Relaxed structures: amorphous Ti60B40

A learned potential made each cell by melting and quenching, and DFT then relaxed it at 0 K.

A cell of the glass, with its volume free (40 B and 60 Ti atoms), relaxed in r2SCAN:
100
Lattice="10.7084 0 0 0 10.7084 0 0 0 10.7084" pbc="T T T"
Ti 10.062 8.078 0.046
B 3.566 3.681 0.218
B 7.281 1.018 0.313
B 7.34 2.787 0.285
Ti 7.535 9.246 0.314
Ti 4.029 8.07 0.64
Ti 9.671 2.937 0.911
Ti 9.794 5.611 0.892
B 5.388 6.217 0.87
Ti 9.604 0.089 1.148
Ti 1.488 4.177 1.078
B 3.776 10.487 1.223
Ti 1.521 1.165 1.435
Ti 5.346 2.14 1.353
Ti 1.742 7.083 1.445
B 8.217 7.172 1.631
Ti 7.084 4.696 1.701
B 3.222 2.787 1.8
B 2.522 9.462 1.952
Ti 4.103 4.926 2.21
Ti 6.168 10.354 2.393
B 4.189 9.3 2.451
Ti 7.796 1.849 2.638
B 10.639 4.569 2.841
Ti 10.492 7.263 2.753
Ti 5.874 7.451 2.771
B 9.017 3.963 3.029
Ti 10.462 2.171 3.16
Ti 8.509 8.947 3.209
Ti 0.604 9.828 3.159
B 4.228 2.699 3.285
B 5.775 3.476 3.28
Ti 3.265 0.441 3.429
B 9.372 0.331 3.7
Ti 2.054 3.203 3.671
B 5.878 5.262 3.691
Ti 8.48 6.116 3.661
Ti 2.818 8.099 3.855
B 4.819 9.317 3.984
Ti 1.887 5.563 4.109
B 4.432 6.223 4.263
B 7.791 0.143 4.372
Ti 5.808 1.389 4.684
Ti 7.437 3.976 4.75
B 4.835 7.808 4.93
Ti 4.533 4.109 5.199
Ti 10.255 4.378 5.241
Ti 6.703 9.091 5.235
B 1.516 9.555 5.234
B 8.527 7.693 5.345
Ti 0.852 1.117 5.405
Ti 0.171 7.418 5.421
Ti 8.888 1.909 5.461
Ti 6.486 6.362 5.642
Ti 9.581 9.784 5.735
Ti 3.318 1.743 5.832
B 8.824 6.079 5.961
Ti 3.875 9.671 5.995
B 2.091 8.342 6.301
Ti 1.895 3.694 6.358
Ti 3.312 6.49 6.358
B 6.959 2.629 6.503
B 0.999 5.657 6.586
B 5.292 2.438 6.737
B 5.15 7.882 6.671
B 6.058 4.003 7.022
Ti 7.608 0.529 7.113
B 10.409 2.651 7.068
B 10.105 0.886 7.176
B 10.102 5.937 7.174
Ti 8.348 4.225 7.382
Ti 1.314 9.988 7.51
Ti 8.686 7.638 7.646
Ti 4.251 0.608 7.95
Ti 5.682 6.089 8.053
Ti 0.902 7.394 8.109
Ti 6.466 9.206 8.052
Ti 3.909 3.481 8.165
Ti 1.379 1.717 8.276
Ti 3.703 8.347 8.525
Ti 0.406 4.359 8.681
Ti 6.357 2.219 8.877
Ti 9.195 1.989 9.048
Ti 9.625 10.093 8.962
B 9.894 6.232 9.177
B 7.505 0.244 9.444
B 2.227 3.436 9.712
B 5.641 8.191 9.727
Ti 8.364 4.469 9.805
Ti 3.009 5.659 9.776
B 5.036 6.649 9.99
B 1.959 7.636 10.046
B 0.781 6.279 10.116
B 0.26 0.963 10.228
Ti 5.615 4.436 10.23
Ti 5.3 10.373 10.205
Ti 3.294 1.532 10.29
B 0.818 2.589 10.256
Ti 7.34 6.771 10.273
Ti 1.816 9.801 10.471

A cell of the glass, with its volume free (40 B and 60 Ti atoms), relaxed in r2SCAN:
100
Lattice="10.708 0 0 0 10.708 0 0 0 10.708" pbc="T T T"
B 8.627 9.765 0.15
Ti 6.117 7.703 0.3
B 10.111 0.015 0.57
B 6.553 1.799 0.797
B 1.381 6.96 0.795
B 1.12 10.36 0.758
Ti 8.569 3.093 0.864
Ti 2.223 4.666 0.904
Ti 3.838 6.911 0.87
B 4.506 9.362 1.038
B 0.301 3.199 1.144
Ti 4.93 3.729 1.082
Ti 7.135 5.223 1.055
B 10.243 1.613 1.248
Ti 10.22 5.472 1.346
Ti 10.38 8.571 1.493
B 7.951 8.865 1.48
Ti 2.082 1.803 1.604
Ti 8.141 0.493 1.905
Ti 4.865 0.77 2.158
Ti 2.614 9.502 2.498
B 3.691 5.284 2.611
Ti 6.094 9.063 2.673
B 8.324 4.429 2.823
Ti 8.031 6.896 2.844
Ti 0.105 0.07 2.949
Ti 1.774 6.656 2.943
Ti 6.819 2.593 3.102
B 10.158 7.068 3.127
Ti 9.984 2.736 3.244
Ti 1.681 4.06 3.422
Ti 4.082 3.077 3.525
B 3.111 0.889 3.672
Ti 6.033 5.084 3.687
B 6.676 0.305 3.801
Ti 4.342 7.287 3.78
B 1.434 1.711 3.94
Ti 8.536 9.356 3.88
B 3.621 5.238 4.335
Ti 10.134 5.206 4.32
Ti 0.406 8.502 4.414
B 8.095 3.921 4.504
Ti 4.449 9.688 4.699
B 2.563 8.282 4.82
B 0.01 1.184 4.904
B 2.806 1.964 5.072
Ti 8.392 1.276 5.253
Ti 6.677 7.72 5.332
B 6.829 10.143 5.308
B 10.18 10.328 5.308
Ti 5.041 1.22 5.35
B 7.677 5.453 5.38
Ti 1.892 10.641 5.38
Ti 9.333 7.054 5.566
Ti 0.928 3.053 5.71
Ti 1.917 6.017 5.699
Ti 6.586 3.211 6.145
Ti 3.609 3.734 6.224
Ti 5.328 5.666 6.324
B 5.771 9.539 6.51
Ti 9.256 4.082 6.747
Ti 3.93 7.765 6.712
Ti 8.624 9.338 6.831
Ti 1.156 8.753 7.008
Ti 10.384 0.801 7.3
Ti 2.588 1.533 7.538
B 4.921 2.208 7.61
Ti 6.729 0.541 7.651
B 8.294 2.225 7.739
B 1.792 3.977 7.652
Ti 7.948 6.475 7.674
B 0.639 2.732 7.867
B 5.18 3.968 7.876
B 6.776 4.61 7.905
Ti 0.201 6.435 7.934
Ti 4.025 9.961 8.005
Ti 6.182 8.384 8.364
B 1.629 10.402 8.432
B 9.776 2.637 8.544
Ti 2.913 5.735 8.518
B 4.795 1.168 9.023
B 7.972 9.612 9.168
Ti 8.514 4.429 9.336
B 4.235 7.491 9.253
Ti 6.416 2.766 9.354
Ti 3.535 3.119 9.416
Ti 5.593 5.587 9.448
Ti 10.355 9.471 9.357
Ti 0.54 4.053 9.607
Ti 8.622 1.084 9.763
B 10.002 5.929 9.826
Ti 2.119 8.331 9.755
Ti 0.697 1.39 9.901
B 1.145 6.09 10.049
B 4.398 8.934 10.092
Ti 8.492 7.506 10.342
B 0.045 7.378 10.351
Ti 6.177 10.423 10.427
Ti 3.204 0.154 10.455
B 4.956 1.679 10.705

A cell of the glass, with its volume free (40 B and 60 Ti atoms), relaxed in r2SCAN:
100
Lattice="10.7435 0 0 0 10.7435 0 0 0 10.7435" pbc="T T T"
Ti 5.612 7.947 0.225
Ti 9.06 0.214 0.278
B 0.349 7.545 0.32
Ti 4.742 0.059 0.59
Ti 1.855 5.81 0.673
Ti 8.762 8.162 0.708
Ti 9.818 4.694 0.826
Ti 4.92 5.048 0.81
Ti 2.372 8.751 0.762
Ti 7.079 2.979 0.915
B 6.921 0.666 1.03
B 10.127 2.169 0.988
B 0.078 8.961 1.313
B 2.709 1.231 1.367
Ti 1.43 3.211 1.537
B 3.844 7.023 1.466
Ti 0.496 0.42 2.022
B 7.402 4.958 2.05
B 8.635 6.239 2.082
B 4.458 8.601 2.068
Ti 4.167 2.616 2.443
Ti 6.635 9.568 2.442
Ti 0.234 6.856 2.645
B 7.725 7.657 2.668
Ti 8.576 1.488 2.78
B 1.103 9.082 2.785
Ti 3.098 5.139 2.893
Ti 5.535 6.717 2.909
Ti 3.582 10.468 2.993
B 2.209 1.577 3.084
Ti 6.043 1.248 3.202
Ti 9.519 9.168 3.391
B 7.481 5.979 3.517
Ti 2.836 7.775 3.517
Ti 6.301 3.966 3.701
Ti 9.225 4.645 3.712
B 8.904 6.897 3.741
Ti 0.197 2.482 3.757
B 2.375 3.13 3.902
B 4.906 8.714 3.924
B 9.895 0.484 4.338
B 0.725 8.415 4.373
Ti 1.339 10.664 4.582
B 5.589 10.176 4.7
Ti 7.104 8.095 4.789
Ti 1.166 5.075 4.941
Ti 3.588 1.438 5.003
Ti 3.938 4.2 5.168
Ti 7.874 10.659 5.32
Ti 8.099 2.882 5.44
B 10.35 3.548 5.437
Ti 4.586 6.92 5.729
Ti 9.944 7.1 5.698
Ti 3.585 9.509 5.788
Ti 7.206 5.632 5.955
B 5.992 3.647 6.053
Ti 1.918 7.519 6.161
Ti 10.485 9.553 6.33
Ti 5.909 1.388 6.415
Ti 1.685 2.912 6.406
Ti 10.089 1.498 6.462
B 8.207 8.709 6.762
B 5.23 4.92 6.882
Ti 5.981 9.49 7.096
Ti 9.669 4.581 7.166
B 8.49 6.918 7.321
Ti 1.731 0.355 7.437
B 7.92 1.636 7.358
Ti 2.887 5.177 7.431
B 0.703 6.039 7.401
B 0.335 7.814 7.7
Ti 4.347 3.086 7.838
B 9.434 8.296 7.851
B 1.695 8.918 7.859
Ti 7.082 3.69 8.065
B 0.561 2.095 8.338
Ti 8.331 10.436 8.322
B 7.882 5.758 8.375
Ti 3.996 8.448 8.532
B 10.444 0.614 8.647
B 2.277 2.314 8.612
Ti 3.979 0.493 8.701
Ti 5.309 5.882 8.859
Ti 7.437 8.023 9.006
Ti 1.884 7.072 9.136
Ti 9.939 6.55 9.248
Ti 0.975 4.182 9.318
B 8.947 4.609 9.303
B 2.254 9.72 9.291
Ti 9.295 2.435 9.434
B 5.808 9.798 9.399
Ti 6.38 1.35 9.453
Ti 0.051 9.26 9.55
B 3.223 5.271 9.732
B 5.799 3.734 9.895
Ti 1.368 1.032 10.233
Ti 3.584 2.941 10.462
B 3.728 6.794 10.458
Ti 7.422 5.719 10.637
B 6.95 9.95 10.708

A cell of the glass, with its volume free (40 B and 60 Ti atoms), relaxed in r2SCAN:
100
Lattice="10.7335 0 0 0 10.7335 0 0 0 10.7335" pbc="T T T"
Ti 10.047 3.866 0.097
Ti 8.539 1.261 0.177
B 3.199 2.763 0.204
Ti 0.948 5.822 0.533
Ti 5.678 0.05 0.731
Ti 9.567 7.392 0.703
Ti 1.28 9.128 1.035
Ti 3.663 5.211 1.111
B 9.419 9.82 1.226
Ti 7.505 3.452 1.298
Ti 6.824 6.59 1.411
B 8.803 5.341 1.46
Ti 4.35 8.317 1.501
Ti 2.971 0.585 1.621
Ti 4.864 2.47 1.613
B 2.345 7.03 1.884
Ti 10.696 0.981 2.022
B 8.274 8.598 2.022
B 6.564 8.89 2.026
B 5.691 4.527 2.131
Ti 1.944 3.082 2.153
B 0.697 7.274 2.374
Ti 7.87 0.047 2.571
Ti 10.152 4.075 2.761
B 5.098 5.926 2.883
B 5.622 9.927 2.929
B 3.574 6.538 3.024
B 6.278 3.273 3.227
B 1.585 10.229 3.15
Ti 10.268 9.068 3.261
Ti 9.435 6.52 3.444
B 3.418 1.903 3.604
Ti 1.615 5.517 3.612
B 1.838 1.169 3.665
Ti 8.278 2.536 3.889
Ti 4.304 3.915 3.943
Ti 2.301 8.137 3.906
Ti 5.734 1.21 4.005
Ti 6.991 5.245 3.976
Ti 5.272 7.872 3.963
B 0.374 0.301 4.058
Ti 7.417 8.707 4.237
Ti 3.774 10.375 4.277
Ti 0.028 2.41 4.758
B 9.114 4.462 4.822
B 6.333 3.166 4.975
B 9.194 8.125 5.169
Ti 4.11 6.017 5.323
Ti 9.341 10.624 5.29
Ti 2.296 2.752 5.628
B 7.711 3.898 5.647
Ti 1.637 10.593 5.813
Ti 0.286 5.099 5.934
B 2.025 6.526 5.858
Ti 0.383 8.031 6.067
Ti 8.408 6.149 6.173
Ti 7.454 1.702 6.486
B 3.944 4.121 6.468
Ti 5.829 10.028 6.511
Ti 4.662 1.831 6.586
B 2.454 4.941 6.56
Ti 3.369 8.373 6.559
Ti 6.019 7.441 6.671
Ti 9.332 3.523 7.072
Ti 6.097 4.392 7.126
B 10.558 9.916 7.31
B 3.63 10.519 7.308
Ti 8.547 8.709 7.351
B 9.055 0.12 7.512
Ti 0.327 1.369 7.505
B 2.636 1.18 7.726
Ti 1.644 6.717 8.088
B 10.625 8.407 8.24
Ti 4.293 6.03 8.298
B 6.676 8.9 8.325
B 8.873 1.466 8.446
Ti 0.832 4.042 8.543
B 5.767 2.546 8.591
Ti 3.375 3.395 8.564
Ti 9.805 6.036 8.728
Ti 1.84 9.79 8.685
Ti 6.933 0.378 8.843
Ti 7.08 6.637 9.076
Ti 4.722 8.894 9.072
Ti 7.865 3.394 9.182
B 10.055 2.258 9.293
B 9.333 8.096 9.378
Ti 4.198 1.042 9.496
Ti 10.003 10.252 9.599
B 2.586 5.246 9.727
B 0.426 7.981 9.809
Ti 1.371 1.616 10.116
Ti 5.579 4.384 10.201
B 6.3 2.079 10.3
Ti 2.828 7.485 10.289
B 5.138 6.872 10.416
B 1.925 3.858 10.567
B 8.127 5.283 10.625
Ti 7.522 9.074 10.574
B 3.371 9.839 10.657

A cell of the glass, with its volume free (40 B and 60 Ti atoms), relaxed in r2SCAN:
100
Lattice="10.7538 0 0 0 10.7538 0 0 0 10.7538" pbc="T T T"
Ti 10.401 5.154 0.076
Ti 5.811 7.97 0.095
B 8.243 1.452 0.278
B 1.174 6.78 0.275
Ti 8.012 3.624 0.359
Ti 10.519 2.266 0.459
B 1.99 5.354 0.621
B 5.651 10.244 0.798
B 4.623 0.985 0.998
Ti 9.2 10.419 0.994
Ti 4.822 3.217 1.054
B 2.125 9.78 1.052
Ti 3.025 7.621 1.224
Ti 0.057 8.433 1.193
Ti 6.356 5.474 1.26
B 1.239 3.984 1.512
B 0.736 10.743 1.6
Ti 2.442 1.603 1.769
Ti 6.717 1.009 1.94
B 8.754 1.944 1.906
Ti 8.631 6.271 2.368
Ti 3.271 4.717 2.515
Ti 7.177 8.845 2.52
Ti 4.282 9.99 2.52
Ti 9.846 3.871 2.559
Ti 0.798 6.122 2.567
B 10.464 10.085 2.828
Ti 4.977 6.878 3.14
B 1.348 3.737 3.215
B 5.448 4.466 3.239
Ti 1.746 9.287 3.335
B 2.688 6.898 3.448
Ti 4.7 2.101 3.521
Ti 0.293 1.473 3.551
Ti 7.291 3.149 3.57
Ti 8.599 0.367 3.769
B 2.835 0.622 3.825
B 6.176 10.448 3.761
B 6.789 5.371 4.049
B 8.532 4.846 4.129
B 5.521 8.917 4.132
Ti 9.709 8.309 4.176
B 10.739 10.263 4.448
B 6.584 1.108 4.544
B 8.184 6.501 4.538
B 1.348 7.249 4.511
B 0.366 3.679 4.588
B 9.356 3.502 4.843
Ti 2.433 2.536 4.899
Ti 2.295 5.3 5.126
Ti 10.267 5.801 5.273
Ti 3.618 7.957 5.268
Ti 4.526 10.749 5.37
Ti 6.25 7.199 5.494
Ti 5.056 4.48 5.565
Ti 7.347 9.605 5.563
B 5.857 2.108 5.706
Ti 1.731 0.009 5.78
B 8.425 7.156 6.071
Ti 8.033 1.729 6.227
Ti 7.822 4.901 6.275
Ti 9.844 10.457 6.437
B 4.374 2.326 6.451
Ti 10.598 2.401 6.465
Ti 1.037 8.099 6.596
B 9.558 8.206 6.629
B 3.229 3.553 6.697
B 5.369 8.869 6.882
B 3.291 5.119 7.256
Ti 1.234 4.114 7.555
Ti 5.707 0.352 7.725
Ti 4.654 6.774 7.722
Ti 3.321 9.379 7.694
B 7.962 10.484 7.683
Ti 6.548 3.13 7.792
B 0.395 0.753 7.934
Ti 7.428 8.207 7.903
B 1.179 10.043 7.92
Ti 2.727 1.448 7.953
Ti 9.8 6.47 8.042
Ti 9.307 3.832 8.569
Ti 4.259 3.641 8.73
B 5.284 8.864 8.708
B 0.481 2.242 8.822
Ti 9.057 1.238 8.911
Ti 1.981 6.117 8.922
Ti 9.88 9.268 8.92
Ti 7.02 5.598 9
B 3.951 7.981 9.541
Ti 1.736 8.572 9.683
B 10.726 7.233 9.919
Ti 7.188 10.062 9.92
Ti 1.231 0.375 10.087
Ti 6.086 1.677 10.079
Ti 2.09 3.362 10.231
B 5.966 4.066 10.159
Ti 3.949 10.144 10.242
B 3.65 1.699 10.386
Ti 4.22 5.69 10.422
Ti 8.533 7.433 10.479

A cell of the glass, with its volume free (40 B and 60 Ti atoms), relaxed in r2SCAN:
100
Lattice="10.713 0 0 0 10.713 0 0 0 10.713" pbc="T T T"
Ti 9.151 9.636 0.087
Ti 2.507 8.184 0.306
B 1.657 10.406 0.254
Ti 8.153 1.427 0.477
Ti 1.047 5.645 0.543
Ti 8.697 5.759 0.46
B 2.333 3.686 0.728
Ti 4.071 5.72 0.953
Ti 5.009 8.996 1.008
B 7.141 9.843 1.038
B 1.052 0.986 1.222
Ti 0.014 3.079 1.194
B 8.284 3.645 1.221
B 6.391 6.28 1.296
B 10.076 0.834 1.47
B 10.42 7.288 1.645
B 6.825 2.785 1.753
B 2.101 2.231 1.886
Ti 4.366 2.859 1.857
Ti 0.438 9.488 1.903
Ti 3.092 0.164 2.026
Ti 8.102 7.745 2.092
Ti 6.148 0.706 2.355
B 3.381 8.565 2.6
B 6.564 9.274 2.672
Ti 7.036 4.826 2.791
Ti 8.657 10.387 2.814
Ti 1.786 6.927 2.89
Ti 2.133 4.276 2.974
Ti 10.059 5.439 2.952
Ti 5.34 7.237 3.184
Ti 8.646 2.484 3.254
B 6.278 2.698 3.405
Ti 0.627 1.053 3.451
B 2.092 9.272 3.496
B 3.663 5.764 3.821
B 4.952 1.679 3.969
B 8.358 6.509 3.975
Ti 4.524 9.999 4.039
Ti 10.471 8.165 4.142
Ti 2.789 2.101 4.627
Ti 4.783 3.936 4.618
B 8.575 4.818 4.55
Ti 7.453 8.765 4.731
Ti 0.172 3.549 4.893
Ti 6.959 0.882 4.994
B 0.844 6.086 4.957
Ti 3.096 7.812 5.007
B 4.607 6.22 5.226
Ti 9.61 0.011 5.358
B 5.399 7.839 5.384
Ti 6.814 6.003 5.507
B 8.899 2.135 5.552
Ti 7.07 3.374 5.64
B 4.742 1.613 5.724
Ti 1.613 9.972 5.669
B 1.04 1.396 5.833
Ti 2.721 4.979 5.868
Ti 9.46 6.466 5.943
B 10.297 1.994 6.473
B 0.597 5.161 6.48
Ti 5.166 9.884 6.488
B 3.842 2.967 6.657
B 7.598 10.234 6.759
Ti 9.205 3.995 6.932
Ti 1.156 7.442 6.982
B 3.002 8.975 7.235
B 0.344 0.603 7.265
Ti 7.104 8.05 7.28
Ti 2.99 0.878 7.381
Ti 5.359 4.604 7.4
Ti 4.529 7.118 7.413
Ti 1.256 3.024 7.629
Ti 8.562 1.376 7.706
Ti 9.592 9.374 7.674
Ti 5.602 1.717 7.808
B 9.28 7.206 8.005
B 7.254 3.349 8.209
Ti 7.72 5.697 8.517
Ti 10.695 5.444 8.652
B 2.879 7.917 8.683
Ti 1.47 9.712 8.837
Ti 2.683 5.66 8.882
Ti 4.466 9.519 8.947
B 8.322 8.073 9.106
B 1.413 7.339 9.243
Ti 7.096 10.2 9.161
B 7.126 2.07 9.354
B 4.942 5.704 9.423
Ti 3.824 3.534 9.459
Ti 9.093 3.492 9.64
B 4.188 7.269 9.75
Ti 10.686 1.099 9.762
B 1.355 3.681 9.912
Ti 10.284 7.719 10.074
Ti 6.455 7.43 10.167
Ti 2.528 1.626 10.292
Ti 6.425 4.104 10.493
Ti 5.214 1.072 10.587
B 3.324 10.256 10.622
